Relaxed structures from a DFT study of ZnEt2 adsorbed on fluorinated monoclinic HfO2(-111), with 18.3 F per nm²

They can include metastable forms and reference structures, such as a clean host or a free molecule. Learned potentials proposed many of the starting structures, and made any amorphous part.

A slab (C4F48H10Hf36O48Zn), relaxed in r2SCAN+rVV10 with the first 48 atoms held:
147
Lattice="11.8704 0 0 -4.9449 11.0328 0 0 0 35" pbc="T T F"
F 9.338 1.95 5.002
F 3.736 5.632 5
F -1.868 9.308 5
F 0.893 5.012 5.549
F 6.496 1.331 5.55
F 7.156 8.689 5.55
F 2.478 2.905 5.79
F 8.741 6.584 5.793
F 3.136 10.257 5.793
F -0.059 2.375 5.91
F 6.208 6.051 5.912
F 0.603 9.726 5.913
F 7.902 3.656 6.112
F 2.297 7.333 6.113
F -3.308 11.009 6.113
F 10.588 0.273 6.436
F 4.982 3.952 6.436
F -0.624 7.63 6.437
O 4.238 0.622 6.831
Hf 9.644 2.478 6.787
O -1.368 4.301 6.831
Hf 4.039 6.155 6.787
O 4.898 7.978 6.832
Hf -1.566 9.832 6.787
Hf 6.326 0.195 7.047
Hf 0.721 3.875 7.045
Hf 6.986 7.552 7.046
Hf 3.796 2.488 7.232
Hf -1.809 6.166 7.234
Hf 4.457 9.844 7.234
F 8.348 0.873 7.5
F 2.743 4.551 7.499
F -2.862 8.229 7.502
Hf 0.484 0.349 7.714
Hf 6.749 4.027 7.713
Hf 1.143 7.705 7.713
F 1.806 2.053 7.871
O 5.873 2.157 7.941
F 8.072 5.729 7.873
O 0.267 5.835 7.941
F 2.467 9.407 7.875
O 6.533 9.512 7.942
O -0.677 2.062 8.205
O 5.588 5.74 8.205
O -0.017 9.419 8.206
O 8.494 3.226 8.455
O 2.889 6.904 8.455
O -2.716 10.583 8.455
O 3.81 2.911 9.181
O -1.795 6.587 9.175
O 4.474 10.273 9.167
O 6.599 0.202 9.481
O 1.006 3.887 9.504
O 7.262 7.556 9.483
O 0.213 0.255 9.818
O 6.473 3.929 9.818
O 0.878 7.603 9.817
Hf 5.503 1.975 10.105
Hf -0.119 5.662 10.114
Hf 6.168 9.325 10.086
O 4.215 0.418 10.283
Hf -0.285 2.322 10.307
O -1.399 4.1 10.267
Hf 5.976 5.992 10.297
O 4.865 7.776 10.257
Hf 0.366 9.665 10.287
Hf 8.531 3.469 10.515
O 4.021 5.358 10.54
Hf 2.933 7.15 10.495
O -1.584 9.042 10.506
Hf -2.684 10.821 10.508
O 9.644 1.686 10.55
Hf 8.35 0.131 10.708
Hf 2.755 3.787 10.735
Hf -2.848 7.485 10.731
O 1.769 1.849 10.998
O 8.029 5.527 10.98
O 2.424 9.203 10.986
O 7.254 1.902 11.325
O -3.973 9.256 11.334
O 1.639 5.579 11.368
O 5.083 10.204 11.626
O 4.431 2.846 11.678
O -1.151 6.571 11.657
O 6.001 6.266 12.34
O 0.382 9.85 12.345
O -0.219 2.635 12.359
O 8.896 3.719 12.615
O 3.269 7.37 12.604
O -2.327 11.031 12.579
O 3.03 10.968 12.846
F 0.128 0.092 12.905
O 2.392 3.601 12.918
F 6.435 3.748 12.921
O -3.255 7.307 12.86
Hf 1.493 1.735 13.09
Hf 7.741 5.449 13.063
Hf 2.14 9.111 13.078
F 0.816 7.372 13.182
F 5.566 1.18 13.313
F 6.141 8.584 13.304
F -0.128 5.017 13.422
Hf 4.499 3.268 13.647
Hf 2.03 5.596 13.6
Hf 5.083 10.643 13.563
Hf 7.581 1.909 13.748
Hf -1.234 6.994 13.673
Hf -3.709 9.305 13.728
O 9.678 1.499 13.893
O 4.064 5.16 13.903
O -1.656 8.899 13.953
Hf -0.744 10.665 14.012
Hf -1.388 3.354 14.053
Hf 4.869 7.008 14.067
F 3.329 1.694 14.255
F -2.428 5.476 14.379
F 3.905 9.159 14.36
F 0.402 2.211 14.709
F 6.595 5.808 14.687
F 1.031 9.573 14.688
F 8.407 3.334 14.949
F 2.778 7.033 14.907
F -3.017 10.86 14.855
F 5.952 2.808 14.981
F 6.403 10.233 14.998
F 7.511 0.731 15.24
F 1.545 4.768 15.234
F 8.016 8.156 15.23
F -0.34 6.835 15.351
H 3.284 3.505 15.596
F 4.41 0.069 15.843
F 5.22 7.544 15.839
F -1.08 3.835 15.851
H 4.277 2.445 16.649
C 3.611 3.307 16.636
H 5.24 4.78 16.747
H 11.026 1.349 16.769
H 3.638 5.437 17.108
C 4.274 4.555 17.211
Zn 1.898 2.811 17.442
H 0.16 0.21 17.652
C -0.463 1.101 17.761
H 4.472 4.428 18.277
H 10.547 0.819 18.375
C 0.3 2.28 18.373
H -0.351 3.158 18.434
H 0.591 2.04 19.402

A slab (C4F48H10Hf36O48Zn), relaxed in r2SCAN+rVV10 with the first 48 atoms held:
147
Lattice="11.8704 0 0 -4.9449 11.0328 0 0 0 35" pbc="T T F"
F 9.338 1.95 5.002
F 3.736 5.632 5
F -1.868 9.308 5
F 0.893 5.012 5.549
F 6.496 1.331 5.55
F 7.156 8.689 5.55
F 2.478 2.905 5.79
F 8.741 6.584 5.793
F 3.136 10.257 5.793
F -0.059 2.375 5.91
F 6.208 6.051 5.912
F 0.603 9.726 5.913
F 7.902 3.656 6.112
F 2.297 7.333 6.113
F -3.308 11.009 6.113
F 10.588 0.273 6.436
F 4.982 3.952 6.436
F -0.624 7.63 6.437
O 4.238 0.622 6.831
Hf 9.644 2.478 6.787
O -1.368 4.301 6.831
Hf 4.039 6.155 6.787
O 4.898 7.978 6.832
Hf -1.566 9.832 6.787
Hf 6.326 0.195 7.047
Hf 0.721 3.875 7.045
Hf 6.986 7.552 7.046
Hf 3.796 2.488 7.232
Hf -1.809 6.166 7.234
Hf 4.457 9.844 7.234
F 8.348 0.873 7.5
F 2.743 4.551 7.499
F -2.862 8.229 7.502
Hf 0.484 0.349 7.714
Hf 6.749 4.027 7.713
Hf 1.143 7.705 7.713
F 1.806 2.053 7.871
O 5.873 2.157 7.941
F 8.072 5.729 7.873
O 0.267 5.835 7.941
F 2.467 9.407 7.875
O 6.533 9.512 7.942
O -0.677 2.062 8.205
O 5.588 5.74 8.205
O -0.017 9.419 8.206
O 8.494 3.226 8.455
O 2.889 6.904 8.455
O -2.716 10.583 8.455
O 3.809 2.911 9.173
O -1.791 6.593 9.168
O 4.473 10.264 9.181
O 6.609 0.209 9.498
O 0.998 3.883 9.485
O 7.261 7.558 9.482
O 0.208 0.25 9.819
O 6.481 3.924 9.816
O 0.871 7.608 9.817
Hf 5.484 1.982 10.108
Hf -0.095 5.65 10.088
Hf 6.166 9.328 10.105
O 4.206 0.42 10.264
Hf -0.29 2.314 10.296
O -1.401 4.1 10.257
Hf 5.969 5.986 10.289
O 4.875 7.774 10.278
Hf 0.375 9.675 10.308
O 9.625 1.682 10.537
Hf 8.537 3.473 10.494
O 4.019 5.367 10.511
Hf 2.922 7.15 10.512
O -1.569 9.039 10.549
Hf -2.678 10.824 10.516
Hf 8.357 0.107 10.726
Hf 2.755 3.809 10.731
Hf -2.86 7.482 10.71
O 1.762 1.851 10.978
O 8.026 5.525 10.982
O 2.421 9.204 10.995
O 1.636 5.585 11.344
O -3.958 9.255 11.335
O 7.241 1.899 11.361
O -1.179 6.526 11.632
O 4.449 2.886 11.655
O 5.096 10.205 11.675
O -0.26 2.591 12.336
O 5.977 6.164 12.345
O 0.435 9.984 12.358
O 2.635 0.048 12.608
O 8.868 3.699 12.602
O 3.298 7.396 12.59
O -3.241 7.278 12.843
F 0.168 0.069 12.932
O 2.349 3.627 12.862
F 0.795 7.436 12.921
O 3.047 10.951 12.888
Hf 1.479 1.767 13.063
F 6.416 3.687 13.149
Hf 7.731 5.431 13.076
Hf 2.147 9.102 13.104
F -0.128 4.902 13.319
F 6.188 8.516 13.284
F 5.473 1.325 13.422
Hf 7.613 1.904 13.581
Hf -1.186 6.96 13.57
Hf 5.152 10.627 13.635
Hf 4.375 3.31 13.664
Hf 1.897 5.616 13.736
Hf -3.651 9.243 13.744
O 9.655 1.487 13.838
O -1.554 8.846 13.888
Hf -1.408 3.324 14.046
O 3.948 5.213 13.953
Hf 4.848 6.993 14.032
Hf -0.74 10.694 14.057
F 3.956 9.124 14.348
F 3.176 1.801 14.384
F -2.361 5.463 14.364
F 0.321 2.128 14.68
F 6.618 5.875 14.688
F 1.015 9.522 14.707
F 8.345 3.321 14.901
F 2.618 7.154 14.865
F -2.834 10.687 14.932
F 0.129 6.559 15.014
F 6.593 10.088 14.96
F 7.2 0.983 15.195
F 1.725 4.466 15.233
F 8.161 8.051 15.227
F 5.319 3.129 15.319
F 5.095 7.45 15.848
F 4.497 0.137 15.856
F -1.128 3.764 15.863
H 4.212 11.023 15.893
H 10.664 0.872 16.319
C 9.751 0.427 16.724
H 8.081 4.917 16.878
H 5.805 9.591 17.305
Zn 8.607 1.861 17.403
C 5.162 10.365 17.73
H 6.513 3.13 17.754
C 8.023 4.677 17.942
H 4.268 9.871 18.117
C 7.518 3.248 18.174
H 9.02 4.832 18.358
H 7.359 5.417 18.398
H 5.691 10.793 18.584
H 7.421 3.056 19.248

A slab (C4F48H10Hf36O48Zn), relaxed in r2SCAN+rVV10 with the first 48 atoms held:
147
Lattice="11.8704 0 0 -4.9449 11.0328 0 0 0 35" pbc="T T F"
F 9.338 1.95 5.002
F 3.736 5.632 5
F -1.868 9.308 5
F 0.893 5.012 5.549
F 6.496 1.331 5.55
F 7.156 8.689 5.55
F 2.478 2.905 5.79
F 8.741 6.584 5.793
F 3.136 10.257 5.793
F -0.059 2.375 5.91
F 6.208 6.051 5.912
F 0.603 9.726 5.913
F 7.902 3.656 6.112
F 2.297 7.333 6.113
F -3.308 11.009 6.113
F 10.588 0.273 6.436
F 4.982 3.952 6.436
F -0.624 7.63 6.437
O 4.238 0.622 6.831
Hf 9.644 2.478 6.787
O -1.368 4.301 6.831
Hf 4.039 6.155 6.787
O 4.898 7.978 6.832
Hf -1.566 9.832 6.787
Hf 6.326 0.195 7.047
Hf 0.721 3.875 7.045
Hf 6.986 7.552 7.046
Hf 3.796 2.488 7.232
Hf -1.809 6.166 7.234
Hf 4.457 9.844 7.234
F 8.348 0.873 7.5
F 2.743 4.551 7.499
F -2.862 8.229 7.502
Hf 0.484 0.349 7.714
Hf 6.749 4.027 7.713
Hf 1.143 7.705 7.713
F 1.806 2.053 7.871
O 5.873 2.157 7.941
F 8.072 5.729 7.873
O 0.267 5.835 7.941
F 2.467 9.407 7.875
O 6.533 9.512 7.942
O -0.677 2.062 8.205
O 5.588 5.74 8.205
O -0.017 9.419 8.206
O 8.494 3.226 8.455
O 2.889 6.904 8.455
O -2.716 10.583 8.455
O 3.811 2.908 9.18
O -1.796 6.588 9.175
O 4.475 10.271 9.168
O 6.601 0.203 9.481
O 1.004 3.888 9.498
O 7.263 7.559 9.487
O 0.211 0.252 9.818
O 6.473 3.928 9.819
O 0.875 7.601 9.816
Hf 5.505 1.973 10.104
Hf -0.122 5.66 10.111
Hf 6.17 9.327 10.089
O 4.214 0.419 10.278
Hf -0.285 2.32 10.308
O -1.399 4.098 10.265
Hf 5.975 5.991 10.297
O 4.864 7.777 10.258
Hf 0.363 9.664 10.288
O 9.642 1.684 10.549
Hf 8.531 3.468 10.516
O 4.019 5.359 10.537
Hf 2.932 7.15 10.494
O -1.587 9.044 10.508
Hf -2.683 10.826 10.513
Hf 8.351 0.128 10.708
Hf 2.752 3.784 10.726
Hf -2.85 7.486 10.734
O 1.761 1.849 10.995
O 8.028 5.527 10.979
O 2.421 9.203 10.981
O 7.252 1.899 11.332
O -3.97 9.261 11.346
O 1.636 5.578 11.363
O 5.084 10.202 11.632
O 4.433 2.847 11.673
O -1.154 6.567 11.658
O 6.005 6.271 12.337
O 0.369 9.839 12.343
O -0.225 2.63 12.358
O 2.635 0.038 12.588
O 8.898 3.722 12.61
O 3.257 7.374 12.606
O 3.024 10.958 12.841
F 0.132 0.08 12.92
O 2.386 3.594 12.891
F 6.432 3.746 12.926
O -3.257 7.303 12.863
Hf 1.486 1.744 13.104
Hf 7.742 5.443 13.065
Hf 2.125 9.112 13.072
F 0.812 7.365 13.171
F 5.531 1.16 13.287
F 6.135 8.58 13.319
F -0.133 5.005 13.424
Hf 4.493 3.269 13.636
Hf 2.015 5.582 13.578
Hf 5.077 10.637 13.57
Hf 7.563 1.891 13.742
Hf -1.233 6.988 13.67
Hf -3.711 9.293 13.736
O 4.054 5.161 13.834
O 9.66 1.491 13.887
O -1.659 8.891 13.954
Hf -0.758 10.671 14.031
Hf -1.399 3.34 14.059
Hf 4.857 7 14.054
F 3.298 1.76 14.34
F -2.431 5.476 14.384
F 3.899 9.142 14.364
F 0.357 2.17 14.707
F 6.582 5.798 14.682
F 1.015 9.564 14.684
F 8.38 3.33 14.934
F 2.761 6.984 14.914
F -2.994 10.835 14.862
F 5.938 2.74 14.959
F 6.392 10.236 15.014
F 7.504 0.701 15.226
F 1.585 4.669 15.196
F 7.992 8.143 15.233
F -0.307 6.806 15.334
F 4.425 0.087 15.85
H 3.537 3.61 15.862
F -1.106 3.813 15.859
F 5.158 7.462 15.86
H 4.988 4.562 16.332
C 4.098 4.052 16.714
H 1.437 8.157 16.795
H 5.2 2.228 17.263
Zn 2.848 5.375 17.431
C 4.505 2.951 17.694
C 1.777 8.072 17.827
H 2.797 8.461 17.871
H 3.636 2.395 18.052
H 0.664 6.254 18.217
C 1.688 6.624 18.323
H 1.149 8.74 18.425
H 4.991 3.389 18.568
H 1.917 6.578 19.393

A slab (C4F48H10Hf36O48Zn), relaxed in r2SCAN+rVV10 with the first 48 atoms held:
147
Lattice="11.8704 0 0 -4.9449 11.0328 0 0 0 35" pbc="T T F"
F 9.338 1.95 5.002
F 3.736 5.632 5
F -1.868 9.308 5
F 0.893 5.012 5.549
F 6.496 1.331 5.55
F 7.156 8.689 5.55
F 2.478 2.905 5.79
F 8.741 6.584 5.793
F 3.136 10.257 5.793
F -0.059 2.375 5.91
F 6.208 6.051 5.912
F 0.603 9.726 5.913
F 7.902 3.656 6.112
F 2.297 7.333 6.113
F -3.308 11.009 6.113
F 10.588 0.273 6.436
F 4.982 3.952 6.436
F -0.624 7.63 6.437
O 4.238 0.622 6.831
Hf 9.644 2.478 6.787
O -1.368 4.301 6.831
Hf 4.039 6.155 6.787
O 4.898 7.978 6.832
Hf -1.566 9.832 6.787
Hf 6.326 0.195 7.047
Hf 0.721 3.875 7.045
Hf 6.986 7.552 7.046
Hf 3.796 2.488 7.232
Hf -1.809 6.166 7.234
Hf 4.457 9.844 7.234
F 8.348 0.873 7.5
F 2.743 4.551 7.499
F -2.862 8.229 7.502
Hf 0.484 0.349 7.714
Hf 6.749 4.027 7.713
Hf 1.143 7.705 7.713
F 1.806 2.053 7.871
O 5.873 2.157 7.941
F 8.072 5.729 7.873
O 0.267 5.835 7.941
F 2.467 9.407 7.875
O 6.533 9.512 7.942
O -0.677 2.062 8.205
O 5.588 5.74 8.205
O -0.017 9.419 8.206
O 8.494 3.226 8.455
O 2.889 6.904 8.455
O -2.716 10.583 8.455
O 3.812 2.908 9.18
O -1.796 6.589 9.174
O 4.474 10.271 9.168
O 6.601 0.203 9.482
O 1.004 3.887 9.498
O 7.263 7.56 9.486
O 0.211 0.253 9.817
O 6.474 3.928 9.819
O 0.875 7.602 9.816
Hf 5.505 1.973 10.104
Hf -0.121 5.66 10.109
Hf 6.17 9.327 10.088
O 4.215 0.419 10.278
Hf -0.286 2.32 10.307
O -1.399 4.098 10.262
Hf 5.975 5.992 10.296
O 4.864 7.777 10.258
Hf 0.364 9.664 10.29
O 9.641 1.684 10.549
Hf 8.531 3.469 10.516
O 4.02 5.359 10.537
Hf 2.932 7.151 10.494
O -1.586 9.044 10.512
Hf -2.683 10.827 10.513
Hf 8.35 0.128 10.709
Hf 2.752 3.785 10.726
Hf -2.851 7.486 10.732
O 1.762 1.85 10.995
O 8.027 5.528 10.979
O 2.421 9.202 10.983
O 7.253 1.9 11.334
O -3.969 9.262 11.344
O 1.637 5.577 11.362
O 5.086 10.204 11.631
O 4.434 2.849 11.674
O -1.157 6.563 11.656
O 6.004 6.269 12.337
O 0.373 9.845 12.346
O -0.225 2.63 12.357
O 2.636 0.039 12.589
O 8.9 3.725 12.608
O 3.263 7.374 12.603
O 3.025 10.957 12.843
F 0.135 0.082 12.92
O 2.387 3.598 12.89
F 6.432 3.747 12.925
O -3.257 7.305 12.862
Hf 1.488 1.747 13.102
Hf 7.743 5.444 13.065
F 0.811 7.367 13.144
Hf 2.128 9.109 13.078
F 5.53 1.164 13.288
F 6.138 8.581 13.318
F -0.129 5.003 13.422
Hf 4.492 3.273 13.636
Hf 2.01 5.586 13.583
Hf 5.081 10.639 13.568
Hf 7.561 1.891 13.742
Hf -1.229 6.988 13.663
Hf -3.708 9.293 13.737
O 9.658 1.492 13.888
O 4.049 5.164 13.85
Hf 4.858 7.002 14.05
O -1.656 8.89 13.952
Hf -0.756 10.671 14.031
Hf -1.399 3.339 14.054
F 3.297 1.764 14.34
F -2.426 5.479 14.384
F 3.905 9.144 14.364
F 0.357 2.169 14.705
F 6.585 5.801 14.681
F 1.014 9.551 14.69
F 8.38 3.333 14.931
F 2.74 7.006 14.903
F -2.986 10.831 14.866
F 5.937 2.746 14.958
F 6.397 10.237 15.012
F 7.498 0.703 15.226
F 1.594 4.662 15.199
F 7.993 8.143 15.233
F -0.278 6.806 15.313
F 4.436 0.096 15.846
H 3.558 3.589 15.887
F -1.105 3.814 15.855
F 5.15 7.457 15.859
H 4.989 4.565 16.361
C 4.107 4.04 16.743
H 5.237 2.235 17.287
Zn 2.829 5.35 17.432
H 1.45 7.401 17.445
C 4.529 2.945 17.72
H -0.241 5.505 17.657
H 3.671 2.372 18.076
C 1.577 6.601 18.183
C 0.217 5.981 18.526
H 5.008 3.387 18.596
H -0.487 6.736 18.891
H 2.017 7.073 19.067
H 0.304 5.22 19.305
